Relaxed structures from a DFT study of an adlayer of CH3O on Al-terminated Al3Ti(110)

They can include metastable forms and reference structures, such as a clean host or a free molecule. Learned potentials proposed many of the starting structures, and made any amorphous part.

A slab (Al66C18H54O18Ti18), relaxed in rev-vdW-DF2 with the first 48 atoms held:
174
Lattice="10.842 0 0 -2.7105 12.9145 0 0 0 25" pbc="T T F"
Al 1.355 2.152 6
Al 4.066 2.152 6
Al 6.776 2.152 6
Al 9.487 2.152 6
Al -1.355 6.457 6
Al 1.355 6.457 6
Al 4.066 6.457 6
Al 6.776 6.457 6
Al -1.355 10.762 6
Al 1.355 10.762 6
Al 4.066 10.762 6
Al 6.776 10.762 6
Al 0 0 7.355
Ti 2.711 0 7.355
Al 5.421 0 7.355
Ti 8.132 0 7.355
Ti 0 4.305 7.355
Al 2.71 4.305 7.355
Ti 5.421 4.305 7.355
Al 8.132 4.305 7.355
Al 0 8.61 7.355
Ti 2.711 8.61 7.355
Al 5.421 8.61 7.355
Ti 8.131 8.61 7.355
Al 1.355 2.152 8.71
Al 4.066 2.152 8.71
Al 6.776 2.152 8.71
Al 9.487 2.152 8.71
Al -1.355 6.457 8.71
Al 1.355 6.457 8.71
Al 4.066 6.457 8.71
Al 6.776 6.457 8.71
Al -1.355 10.762 8.71
Al 1.355 10.762 8.71
Al 4.066 10.762 8.71
Al 6.776 10.762 8.71
Ti 0 0 10.066
Al 2.711 0 10.066
Ti 5.421 0 10.066
Al 8.132 0 10.066
Al 0 4.305 10.066
Ti 2.71 4.305 10.066
Al 5.421 4.305 10.066
Ti 8.132 4.305 10.066
Ti 0 8.61 10.066
Al 2.711 8.61 10.066
Ti 5.421 8.61 10.066
Al 8.131 8.61 10.066
Al 4.083 2.14 11.39
Al 9.505 2.14 11.39
Al 1.374 6.445 11.39
Al 6.795 6.445 11.39
Al -1.338 10.75 11.39
Al 4.083 10.75 11.39
Al 1.36 2.174 11.486
Al 6.781 2.174 11.485
Al -1.349 6.479 11.485
Al 4.072 6.479 11.485
Al 1.36 10.783 11.486
Al 6.781 10.783 11.486
Ti 2.772 0.048 12.748
Ti 8.193 0.048 12.748
Ti 0.061 4.353 12.748
Ti 5.482 4.353 12.748
Ti 2.771 8.656 12.748
Ti 8.192 8.657 12.748
Al 0.041 0.01 12.804
Al 5.462 0.01 12.805
Al 2.751 4.317 12.804
Al 8.172 4.317 12.805
Al 0.04 8.62 12.805
Al 5.462 8.62 12.804
Al 4.22 2.179 14.033
Al 9.64 2.178 14.033
Al 1.507 6.485 14.034
Al 6.928 6.485 14.034
Al -1.202 10.787 14.033
Al 4.219 10.786 14.033
O 2.52 1.497 14.68
O 7.941 1.496 14.681
O -0.191 5.802 14.681
O 5.23 5.802 14.681
O 2.52 10.105 14.68
O 7.941 10.105 14.681
Al 1.398 3.006 14.852
Al 6.819 3.006 14.853
Al -1.315 7.309 14.853
Al 4.105 7.31 14.852
Al 1.397 11.613 14.851
Al 6.818 11.614 14.851
O -0.158 2.167 15.575
O 5.264 2.167 15.575
O 2.552 6.468 15.576
O 7.973 6.47 15.576
O -0.158 10.776 15.575
O 5.263 10.776 15.575
H 1.385 0.091 15.711
H 6.804 0.091 15.712
H 4.098 4.394 15.712
H 9.518 4.395 15.712
H 1.388 8.696 15.711
H 6.809 8.697 15.712
C 2.248 0.739 15.891
C 7.668 0.739 15.892
C -0.463 5.044 15.891
C 4.959 5.044 15.891
C 2.249 9.347 15.89
C 7.67 9.347 15.891
H 3.143 0.185 16.17
H 8.563 0.184 16.171
H 0.433 4.492 16.172
H 5.856 4.492 16.171
H 3.146 8.795 16.171
H 8.566 8.796 16.172
O 2.178 3.558 16.384
O 7.6 3.558 16.384
O -0.533 7.862 16.383
O 4.888 7.862 16.383
O 2.177 12.166 16.382
O 7.598 12.166 16.383
H 2.019 1.425 16.709
H 7.44 1.425 16.71
H -0.692 5.731 16.709
H 4.729 5.73 16.709
H 2.018 10.033 16.708
H 7.44 10.034 16.708
C 4.942 2.165 16.967
C 10.362 2.165 16.967
C 2.228 6.47 16.968
C 7.65 6.47 16.968
C -0.481 10.776 16.967
C 4.94 10.775 16.967
H 3.973 1.703 17.134
H 9.394 1.702 17.133
H 1.26 6.006 17.135
H 6.682 6.005 17.135
H -1.451 10.316 17.134
H 3.97 10.315 17.133
H -0.52 3.19 17.356
H 4.902 3.191 17.356
H 2.185 7.496 17.355
H 7.606 7.496 17.355
H -0.518 11.802 17.354
H 4.902 11.801 17.355
H 0.278 1.609 17.526
H 5.699 1.61 17.526
H 2.987 5.918 17.53
H 8.408 5.918 17.529
H 0.276 10.219 17.527
H 5.696 10.218 17.527
C 2.16 3.536 17.776
C 7.582 3.537 17.776
C -0.554 7.841 17.775
C 4.867 7.841 17.775
C 2.16 12.145 17.775
C 7.579 12.145 17.775
H 2.121 2.511 18.205
H 7.544 2.512 18.205
H 3.075 4.004 18.188
H 8.496 4.006 18.188
H 1.299 4.087 18.207
H 6.72 4.087 18.206
H -0.596 6.817 18.205
H 4.827 6.817 18.204
H 0.361 8.307 18.189
H 5.782 8.308 18.189
H -1.416 8.395 18.203
H 4.006 8.394 18.203
H 2.118 11.12 18.203
H 7.537 11.12 18.204
H -2.347 12.61 18.188
H 3.075 12.61 18.187
H 1.299 12.698 18.205
H 6.719 12.699 18.205

A slab (Al66C19H57O19Ti18), relaxed in rev-vdW-DF2 with the first 48 atoms held:
179
Lattice="10.842 0 0 -2.7105 12.9145 0 0 0 25" pbc="T T F"
Al 1.355 2.152 6
Al 4.066 2.152 6
Al 6.776 2.152 6
Al 9.487 2.152 6
Al -1.355 6.457 6
Al 1.355 6.457 6
Al 4.066 6.457 6
Al 6.776 6.457 6
Al -1.355 10.762 6
Al 1.355 10.762 6
Al 4.066 10.762 6
Al 6.776 10.762 6
Al 0 0 7.355
Ti 2.711 0 7.355
Al 5.421 0 7.355
Ti 8.132 0 7.355
Ti 0 4.305 7.355
Al 2.71 4.305 7.355
Ti 5.421 4.305 7.355
Al 8.132 4.305 7.355
Al 0 8.61 7.355
Ti 2.711 8.61 7.355
Al 5.421 8.61 7.355
Ti 8.131 8.61 7.355
Al 1.355 2.152 8.71
Al 4.066 2.152 8.71
Al 6.776 2.152 8.71
Al 9.487 2.152 8.71
Al -1.355 6.457 8.71
Al 1.355 6.457 8.71
Al 4.066 6.457 8.71
Al 6.776 6.457 8.71
Al -1.355 10.762 8.71
Al 1.355 10.762 8.71
Al 4.066 10.762 8.71
Al 6.776 10.762 8.71
Ti 0 0 10.066
Al 2.711 0 10.066
Ti 5.421 0 10.066
Al 8.132 0 10.066
Al 0 4.305 10.066
Ti 2.71 4.305 10.066
Al 5.421 4.305 10.066
Ti 8.132 4.305 10.066
Ti 0 8.61 10.066
Al 2.711 8.61 10.066
Ti 5.421 8.61 10.066
Al 8.131 8.61 10.066
Al 9.534 2.134 11.268
Al 6.781 2.172 11.386
Al 1.382 6.47 11.36
Al 9.477 6.481 11.438
Al 4.046 10.728 11.393
Al 6.781 10.724 11.433
Al 1.363 10.77 11.446
Al 1.327 2.146 11.526
Al 4.048 2.138 11.458
Al 6.754 6.478 11.476
Al -1.35 10.769 11.514
Al 4.069 6.421 11.559
Al 5.365 0.143 12.745
Ti 5.416 4.256 12.665
Ti -0.005 4.447 12.669
Ti 8.165 8.64 12.723
Ti 2.728 0.004 12.82
Al 2.634 4.189 12.818
Al 8.128 4.422 12.827
Al 0.08 8.461 12.775
Ti 5.421 12.831 12.831
Ti 2.795 8.551 12.863
Al 5.478 8.559 12.865
Al -2.682 12.872 12.891
Al 9.512 2.339 13.774
Al 1.582 6.404 13.985
Al 6.891 2.184 14.061
Al 1.651 10.73 14.108
O 4.47 11.467 14.119
O 7.17 11.991 14.432
O 5.26 3.115 14.472
O 7.564 5.344 14.498
Al 3.962 1.714 14.648
H 7.945 0.392 14.715
O 2.513 2.993 14.743
Al 7.139 10.141 14.665
Al 7.135 7.128 14.75
O -0.039 11.002 14.839
Al 1.312 1.554 14.872
Al -1.161 9.49 14.907
Al 3.984 9.865 15.105
C 4.532 12.494 15.062
H 5.163 5.028 15.221
H 6.267 0.038 15.254
O -0.24 2.613 15.262
H 9.408 4.84 15.318
H 8.145 3.647 15.526
C 8.328 4.718 15.529
C 5.287 4.012 15.606
H 2.942 4.816 15.586
H 9.49 0.715 15.66
H 1.257 4.342 15.732
Al -0.507 6.686 15.688
Al 3.644 7.245 15.719
C 7.287 12.666 15.693
O 7.484 2.037 15.777
C 2.286 3.978 15.773
O 2.589 10.925 15.805
O 5.594 6.931 15.901
O 5.714 10.101 15.875
H -2.503 12.816 15.944
H 4.989 12.186 16.008
H 0.6 12.596 16.013
H 6.234 3.907 16.131
O 8.492 7.195 16.086
O -0.168 8.465 16.106
C -0.039 11.718 16.085
O 8.464 10.121 16.185
O 4.456 1.473 16.346
H 4.48 3.77 16.288
H -1.048 12.049 16.278
H 8.098 5.099 16.526
H 6.832 12.079 16.485
O 1.625 1.336 16.619
C -0.537 2.801 16.665
H 9.443 3.447 16.792
H 2.488 3.534 16.75
O 3.692 8.751 16.751
H 1.5 9.419 16.852
H 0.295 11.068 16.895
H 2.264 12.633 16.935
O 3.029 6.229 17.029
C 7.36 1.742 17.136
H 10.084 1.843 17.142
O -0.088 5.799 17.142
C 0.789 8.647 17.141
C 2.624 11.612 17.069
H 0.32 3.255 17.16
C 5.78 6.298 17.19
H 6.47 1.142 17.346
H 5.025 5.529 17.345
H 6.756 5.827 17.253
H 1.325 7.7 17.27
C 5.836 10.155 17.292
H 3.652 11.666 17.448
H 8.239 1.176 17.502
C 8.397 7.447 17.488
C -2.117 10.411 17.572
H 6.597 10.869 17.597
C 4.288 1.89 17.668
H 7.303 2.669 17.749
H 7.519 8.063 17.69
H 6.083 9.171 17.708
H 4.906 10.489 17.743
H -1.551 7.968 17.838
H -1.075 10.201 17.818
H 2.012 11.092 17.821
H -2.308 11.467 17.798
C 1.372 0.94 17.913
H 3.29 2.303 17.86
H 0.375 0.466 18.049
H 5.027 2.658 17.965
H 5.686 7.034 18.001
H 8.306 6.515 18.064
H 0.298 8.898 18.102
C 3.522 8.749 18.168
H 8.109 9.804 18.24
H 2.124 0.212 18.284
C 2.922 5.761 18.33
H 4.42 1.039 18.371
H 2.766 4.664 18.361
C -0.374 5.424 18.447
H 9.484 4.916 18.548
H 2.665 8.14 18.466
H 3.354 9.762 18.55
H 1.39 1.8 18.618
H 4.404 8.338 18.686
H 0.382 4.71 18.826
H 3.821 5.971 18.948
H 2.062 6.215 18.855
H -0.384 6.287 19.147

A slab (Al66C19H57O19Ti18), relaxed in rev-vdW-DF2 with the first 48 atoms held:
179
Lattice="10.842 0 0 -2.7105 12.9145 0 0 0 25" pbc="T T F"
Al 1.355 2.152 6
Al 4.066 2.152 6
Al 6.776 2.152 6
Al 9.487 2.152 6
Al -1.355 6.457 6
Al 1.355 6.457 6
Al 4.066 6.457 6
Al 6.776 6.457 6
Al -1.355 10.762 6
Al 1.355 10.762 6
Al 4.066 10.762 6
Al 6.776 10.762 6
Al 0 0 7.355
Ti 2.711 0 7.355
Al 5.421 0 7.355
Ti 8.132 0 7.355
Ti 0 4.305 7.355
Al 2.71 4.305 7.355
Ti 5.421 4.305 7.355
Al 8.132 4.305 7.355
Al 0 8.61 7.355
Ti 2.711 8.61 7.355
Al 5.421 8.61 7.355
Ti 8.131 8.61 7.355
Al 1.355 2.152 8.71
Al 4.066 2.152 8.71
Al 6.776 2.152 8.71
Al 9.487 2.152 8.71
Al -1.355 6.457 8.71
Al 1.355 6.457 8.71
Al 4.066 6.457 8.71
Al 6.776 6.457 8.71
Al -1.355 10.762 8.71
Al 1.355 10.762 8.71
Al 4.066 10.762 8.71
Al 6.776 10.762 8.71
Ti 0 0 10.066
Al 2.711 0 10.066
Ti 5.421 0 10.066
Al 8.132 0 10.066
Al 0 4.305 10.066
Ti 2.71 4.305 10.066
Al 5.421 4.305 10.066
Ti 8.132 4.305 10.066
Ti 0 8.61 10.066
Al 2.711 8.61 10.066
Ti 5.421 8.61 10.066
Al 8.131 8.61 10.066
Al 9.565 2.119 11.265
Al 1.329 10.755 11.344
Al 6.794 2.163 11.407
Al 1.375 6.466 11.369
Al 6.755 6.516 11.44
Al 4.025 10.738 11.431
Al 6.766 10.748 11.423
Al 1.363 2.148 11.537
Al 4.072 2.127 11.482
Al 9.469 6.49 11.496
Al -1.365 10.774 11.492
Al 4.098 6.436 11.579
Ti 5.471 4.262 12.737
Al 8.177 4.288 12.693
Ti 0.025 4.432 12.713
Al 5.382 0.087 12.766
Al 2.708 4.242 12.797
Al 0.07 8.504 12.829
Ti 2.776 8.552 12.818
Al 5.414 8.703 12.774
Ti 8.173 8.724 12.798
Ti 0.029 12.841 12.838
Ti 5.398 12.796 12.94
Al -2.68 12.893 12.854
Al 9.513 2.308 13.765
Al 1.646 10.639 13.857
Al 6.921 2.125 14.102
Al 1.593 6.361 14.077
O 7.246 5.129 14.233
Al 6.704 6.878 14.204
Al 6.882 10.254 14.438
O 4.309 11.532 14.418
O 7.031 12.086 14.412
O 5.31 3.009 14.569
Al 4.016 1.58 14.706
H 7.896 0.433 14.839
O 2.589 2.787 14.777
O 0.105 11.218 14.762
Al 1.295 1.453 14.884
H 9.142 5.019 15.03
Al -1.267 9.974 15.027
O -0.148 2.69 15.14
Al -0.763 6.916 15.242
O 8.243 7.4 15.215
Al 3.695 7.504 15.195
C 4.459 12.616 15.286
H 4.952 4.831 15.408
C 8.107 4.832 15.356
H 6.218 0.201 15.511
H 8.058 3.775 15.597
H 1.427 4.234 15.627
O 5.412 6.779 15.598
Al 3.898 10.105 15.596
H 9.581 0.791 15.722
C 5.307 3.86 15.743
H 3.148 4.533 15.664
C 7.264 12.687 15.706
O 7.657 2.136 15.789
C 2.401 3.766 15.789
O -0.305 8.601 15.85
H 1.568 12.203 15.865
H -2.513 12.641 15.929
O 2.391 6.451 15.959
O 5.785 10.12 15.954
C 0.591 11.752 16.036
H 6.309 3.935 16.146
H 7.859 5.441 16.223
H 4.937 12.365 16.239
O 4.522 1.357 16.406
H -0.113 12.502 16.394
C -0.483 3.06 16.503
H 4.669 3.439 16.515
H 9.787 3.982 16.504
C 7.882 7.862 16.539
H 6.914 8.345 16.463
H 6.756 12.123 16.483
O 1.515 1.183 16.638
H 1.578 9.027 16.563
O -1.836 10.688 16.591
O 3.82 8.556 16.723
H 2.45 3.295 16.776
O -0.683 6.089 16.814
H 0.725 10.945 16.75
H 8.619 8.568 16.911
C 0.602 8.71 16.945
O 3.195 11.017 16.914
H 9.806 2.255 16.988
C 5.496 6.379 16.986
H 0.431 3.242 17.065
H 6.31 5.669 17.15
C 7.429 2.104 17.17
H 7.832 7.017 17.231
H 1.212 5.366 17.264
C 2.147 5.927 17.275
H 4.564 5.889 17.279
C 6.113 10.212 17.348
H 6.388 1.859 17.39
H 0.682 7.736 17.422
H 7.168 10.437 17.438
H 7.668 3.085 17.643
H 2.959 5.267 17.613
H 5.648 7.247 17.631
H 8.076 1.349 17.661
C 4.094 1.429 17.728
H 0.243 9.423 17.692
H 5.514 10.999 17.828
H -0.021 0.618 17.944
C 1.017 1.01 17.921
H 3.434 2.293 17.933
H 5.909 9.266 17.863
H 3.544 0.528 18.041
H 2.05 6.731 18.008
C -1.634 10.693 17.971
H 3.523 12.728 18.026
C 3.54 8.579 18.118
C 3.125 11.7 18.107
C -1.021 6.037 18.159
H 8.883 5.465 18.336
H 2.489 8.826 18.326
H -0.641 11.088 18.26
H 4.955 1.524 18.419
H -1.73 9.683 18.429
H 1.636 0.303 18.499
H 1.01 1.961 18.497
H -2.376 11.338 18.479
H 2.077 11.785 18.457
H -1.161 7.038 18.619
H 3.77 7.606 18.573
H 4.145 9.335 18.627
H -0.232 5.521 18.747
H 3.684 11.204 18.931

A slab (Al66C19H57O19Ti18), relaxed in rev-vdW-DF2 with the first 48 atoms held:
179
Lattice="10.842 0 0 -2.7105 12.9145 0 0 0 25" pbc="T T F"
Al 1.355 2.152 6
Al 4.066 2.152 6
Al 6.776 2.152 6
Al 9.487 2.152 6
Al -1.355 6.457 6
Al 1.355 6.457 6
Al 4.066 6.457 6
Al 6.776 6.457 6
Al -1.355 10.762 6
Al 1.355 10.762 6
Al 4.066 10.762 6
Al 6.776 10.762 6
Al 0 0 7.355
Ti 2.711 0 7.355
Al 5.421 0 7.355
Ti 8.132 0 7.355
Ti 0 4.305 7.355
Al 2.71 4.305 7.355
Ti 5.421 4.305 7.355
Al 8.132 4.305 7.355
Al 0 8.61 7.355
Ti 2.711 8.61 7.355
Al 5.421 8.61 7.355
Ti 8.131 8.61 7.355
Al 1.355 2.152 8.71
Al 4.066 2.152 8.71
Al 6.776 2.152 8.71
Al 9.487 2.152 8.71
Al -1.355 6.457 8.71
Al 1.355 6.457 8.71
Al 4.066 6.457 8.71
Al 6.776 6.457 8.71
Al -1.355 10.762 8.71
Al 1.355 10.762 8.71
Al 4.066 10.762 8.71
Al 6.776 10.762 8.71
Ti 0 0 10.066
Al 2.711 0 10.066
Ti 5.421 0 10.066
Al 8.132 0 10.066
Al 0 4.305 10.066
Ti 2.71 4.305 10.066
Al 5.421 4.305 10.066
Ti 8.132 4.305 10.066
Ti 0 8.61 10.066
Al 2.711 8.61 10.066
Ti 5.421 8.61 10.066
Al 8.131 8.61 10.066
Al 9.565 2.12 11.265
Al 1.33 10.755 11.345
Al 6.794 2.163 11.407
Al 1.375 6.466 11.369
Al 6.756 6.515 11.441
Al 4.026 10.738 11.432
Al 6.766 10.748 11.423
Al 1.363 2.147 11.538
Al 4.072 2.126 11.484
Al 9.469 6.49 11.496
Al -1.364 10.775 11.489
Al 4.098 6.435 11.577
Ti 5.47 4.262 12.737
Al 8.177 4.29 12.694
Ti 0.025 4.433 12.713
Al 5.382 0.086 12.767
Al 2.708 4.242 12.795
Al 0.071 8.502 12.829
Ti 2.777 8.551 12.819
Al 5.416 8.7 12.774
Ti 8.175 8.726 12.792
Ti 0.028 12.839 12.838
Ti 5.398 12.795 12.941
Al -2.681 12.891 12.856
Al 9.513 2.308 13.767
Al 1.646 10.637 13.857
Al 6.918 2.127 14.1
Al 1.598 6.359 14.078
O 7.25 5.135 14.237
Al 6.717 6.887 14.217
Al 6.886 10.248 14.441
O 4.311 11.53 14.418
O 7.032 12.08 14.413
O 5.308 3.012 14.57
Al 4.016 1.581 14.705
H 7.897 0.431 14.839
O 2.584 2.779 14.778
O 0.105 11.212 14.763
Al 1.291 1.449 14.89
H 9.144 5.014 15.035
Al -1.265 9.963 15.026
O -0.152 2.686 15.146
O 8.251 7.396 15.238
Al 3.699 7.504 15.197
Al -0.756 6.909 15.25
C 4.461 12.614 15.285
H 4.954 4.834 15.412
C 8.108 4.83 15.359
H 6.219 0.199 15.51
H 8.055 3.771 15.594
H 1.424 4.23 15.625
O 5.418 6.786 15.602
Al 3.898 10.104 15.596
H 9.585 0.787 15.721
C 5.307 3.861 15.745
H 3.146 4.528 15.658
C 7.265 12.682 15.707
O 7.657 2.135 15.786
C 2.398 3.762 15.788
O -0.297 8.595 15.852
H 1.561 12.204 15.867
H -2.512 12.634 15.932
O 2.397 6.446 15.959
O 5.785 10.115 15.955
C 0.586 11.749 16.037
H 6.308 3.934 16.149
H 7.863 5.434 16.229
H 4.938 12.364 16.239
O 4.521 1.357 16.405
H -0.122 12.496 16.393
C -0.487 3.053 16.509
H 4.667 3.441 16.516
H 9.769 3.966 16.513
H 6.936 8.349 16.495
H 6.756 12.12 16.485
O 1.511 1.181 16.644
C 7.897 7.852 16.566
H 1.58 9.035 16.574
O -1.843 10.675 16.587
O 3.817 8.556 16.726
H 2.448 3.293 16.775
O -0.671 6.08 16.82
H 0.722 10.943 16.752
H 8.646 8.544 16.942
O 3.194 11.017 16.914
H 9.814 2.24 16.996
C 5.498 6.383 16.99
C 0.605 8.709 16.951
H 0.426 3.248 17.068
C 7.427 2.098 17.168
H 6.311 5.671 17.153
H 1.222 5.359 17.265
C 2.156 5.921 17.275
H 4.566 5.893 17.28
H 7.837 7.003 17.252
C 6.109 10.213 17.35
H 6.386 1.847 17.383
H 0.692 7.733 17.425
H 7.165 10.434 17.442
H 7.662 3.077 17.645
H 2.969 5.261 17.611
H 5.65 7.249 17.637
H 8.077 1.343 17.657
C 4.093 1.428 17.727
H 0.237 9.415 17.7
H 5.51 11.003 17.825
C 1.017 1.011 17.928
H 3.433 2.292 17.932
H 5.901 9.27 17.869
H 3.543 0.527 18.04
H -0.02 0.617 17.955
H 2.06 6.724 18.009
C -1.639 10.694 17.967
H 3.528 12.725 18.03
C 3.539 8.578 18.121
C 3.125 11.698 18.108
C -1.005 6.02 18.166
H 8.899 5.448 18.341
H 2.488 8.821 18.331
H -0.645 11.091 18.25
H 4.955 1.523 18.418
H -1.735 9.689 18.435
H 1.639 0.307 18.507
H 1.009 1.964 18.501
H -2.38 11.344 18.469
H 2.076 11.788 18.455
H -1.141 7.019 18.632
H 3.775 7.606 18.576
H 4.142 9.337 18.628
H -0.215 5.499 18.748
H 3.679 11.199 18.933

A slab (Al66C19H57O19Ti18), relaxed in rev-vdW-DF2 with the first 48 atoms held:
179
Lattice="10.842 0 0 -2.7105 12.9145 0 0 0 25" pbc="T T F"
Al 1.355 2.152 6
Al 4.066 2.152 6
Al 6.776 2.152 6
Al 9.487 2.152 6
Al -1.355 6.457 6
Al 1.355 6.457 6
Al 4.066 6.457 6
Al 6.776 6.457 6
Al -1.355 10.762 6
Al 1.355 10.762 6
Al 4.066 10.762 6
Al 6.776 10.762 6
Al 0 0 7.355
Ti 2.711 0 7.355
Al 5.421 0 7.355
Ti 8.132 0 7.355
Ti 0 4.305 7.355
Al 2.71 4.305 7.355
Ti 5.421 4.305 7.355
Al 8.132 4.305 7.355
Al 0 8.61 7.355
Ti 2.711 8.61 7.355
Al 5.421 8.61 7.355
Ti 8.131 8.61 7.355
Al 1.355 2.152 8.71
Al 4.066 2.152 8.71
Al 6.776 2.152 8.71
Al 9.487 2.152 8.71
Al -1.355 6.457 8.71
Al 1.355 6.457 8.71
Al 4.066 6.457 8.71
Al 6.776 6.457 8.71
Al -1.355 10.762 8.71
Al 1.355 10.762 8.71
Al 4.066 10.762 8.71
Al 6.776 10.762 8.71
Ti 0 0 10.066
Al 2.711 0 10.066
Ti 5.421 0 10.066
Al 8.132 0 10.066
Al 0 4.305 10.066
Ti 2.71 4.305 10.066
Al 5.421 4.305 10.066
Ti 8.132 4.305 10.066
Ti 0 8.61 10.066
Al 2.711 8.61 10.066
Ti 5.421 8.61 10.066
Al 8.131 8.61 10.066
Al 1.385 6.45 11.324
Al 9.531 2.142 11.361
Al 6.798 2.188 11.37
Al 6.745 6.505 11.419
Al 9.45 6.471 11.44
Al 4.062 10.731 11.398
Al 6.773 10.742 11.414
Al 4.075 2.126 11.479
Al 1.346 2.158 11.491
Al 1.37 10.719 11.509
Al -1.355 10.76 11.485
Al 4.083 6.406 11.574
Al 8.197 4.394 12.743
Ti 0 4.467 12.73
Al 0.034 8.348 12.715
Al 5.417 8.701 12.734
Al -0.004 0.046 12.815
Al 5.373 0.009 12.792
Al 2.708 4.123 12.802
Ti 5.46 4.275 12.763
Ti 2.8 8.556 12.768
Ti 8.176 8.667 12.81
Ti -0.027 12.849 12.815
Ti 5.374 12.78 12.869
Al 6.749 2.122 13.941
Al 9.383 2.383 13.944
Al 1.735 6.357 13.988
Al 6.581 6.828 14.111
O 7.075 5.065 14.301
Al 6.843 10.278 14.321
Al 1.347 9.78 14.409
O 4.113 11.611 14.409
O 6.984 12.108 14.35
O 5.247 3.057 14.646
Al -0.926 6.322 14.599
O 0.095 11.275 14.559
Al 4.005 1.576 14.664
O 2.559 2.822 14.712
Al 1.311 1.432 14.823
H 7.87 0.408 14.863
O 8.275 7.337 14.872
Al -1.31 10.07 15.007
O -0.129 2.649 15.191
Al 3.756 7.567 15.173
C 4.403 12.648 15.308
O 7.901 2.28 15.431
H 8.757 4.535 15.351
H 1.326 4.268 15.476
H 6.217 0.307 15.582
H 3.041 4.611 15.554
C 7.732 4.854 15.563
O 5.448 6.82 15.64
Al 3.842 10.183 15.624
H 1.681 12.163 15.562
C 7.261 12.671 15.646
H 9.678 0.803 15.66
C 2.307 3.829 15.682
H 5.194 4.804 15.711
O 0.159 9.036 15.689
C 0.673 11.821 15.791
C 5.143 3.742 15.926
O 2.423 6.508 15.886
O 5.743 10.168 15.853
H -2.522 12.55 15.879
H 7.756 5.77 16.125
H 7.255 4.102 16.154
C 8.142 7.918 16.182
H 7.322 8.631 16.158
H 4.864 12.293 16.235
H 0.051 12.638 16.156
O 4.558 1.31 16.361
H 4.213 3.504 16.413
O -0.615 6.102 16.363
H 6.693 12.159 16.417
H 9.071 8.399 16.486
O 1.579 1.167 16.575
C -0.418 2.981 16.563
H 5.907 3.412 16.622
H 9.645 3.734 16.59
O -1.768 10.734 16.613
H 0.742 11.053 16.561
H 2.338 3.381 16.683
O 3.825 8.609 16.723
C 7.673 1.985 16.817
H 7.925 7.162 16.942
H 1.555 8.21 16.89
H 6.64 1.65 16.959
C 0.629 8.761 17.005
O 3.155 11.055 16.991
H 10.099 2.096 17.113
H 0.467 3.373 17.063
H 1.257 5.349 17.126
C 5.575 6.533 17.052
H 8.345 1.193 17.177
H 6.305 5.743 17.243
C 2.142 5.978 17.189
C 6.164 10.206 17.226
H 7.207 10.504 17.259
H 7.86 2.875 17.449
H 4.614 6.186 17.437
H 2.984 5.382 17.576
H 5.867 7.43 17.605
H -0.094 8.152 17.553
H 0.835 9.676 17.579
C 4.217 1.495 17.694
H 8.864 5.281 17.734
C -1.044 5.88 17.665
H 6.062 9.221 17.695
H 5.547 10.92 17.793
H 0.144 0.392 17.888
C 1.156 0.849 17.854
H 3.49 2.314 17.859
H 1.923 6.773 17.909
C -1.581 10.554 17.984
H 3.775 0.59 18.141
C 3.622 8.603 18.133
H 3.658 12.725 18.117
H -1.239 6.817 18.228
C 3.214 11.711 18.202
H 1.837 0.127 18.337
H 5.116 1.741 18.302
H -0.287 5.323 18.254
H -1.7 9.496 18.302
H -0.584 10.889 18.327
H 2.648 9.034 18.399
H 1.126 1.747 18.511
H 3.678 7.585 18.534
H 4.386 9.201 18.646
H -2.322 11.141 18.563
H 2.2 11.845 18.63
H 3.805 11.168 18.972
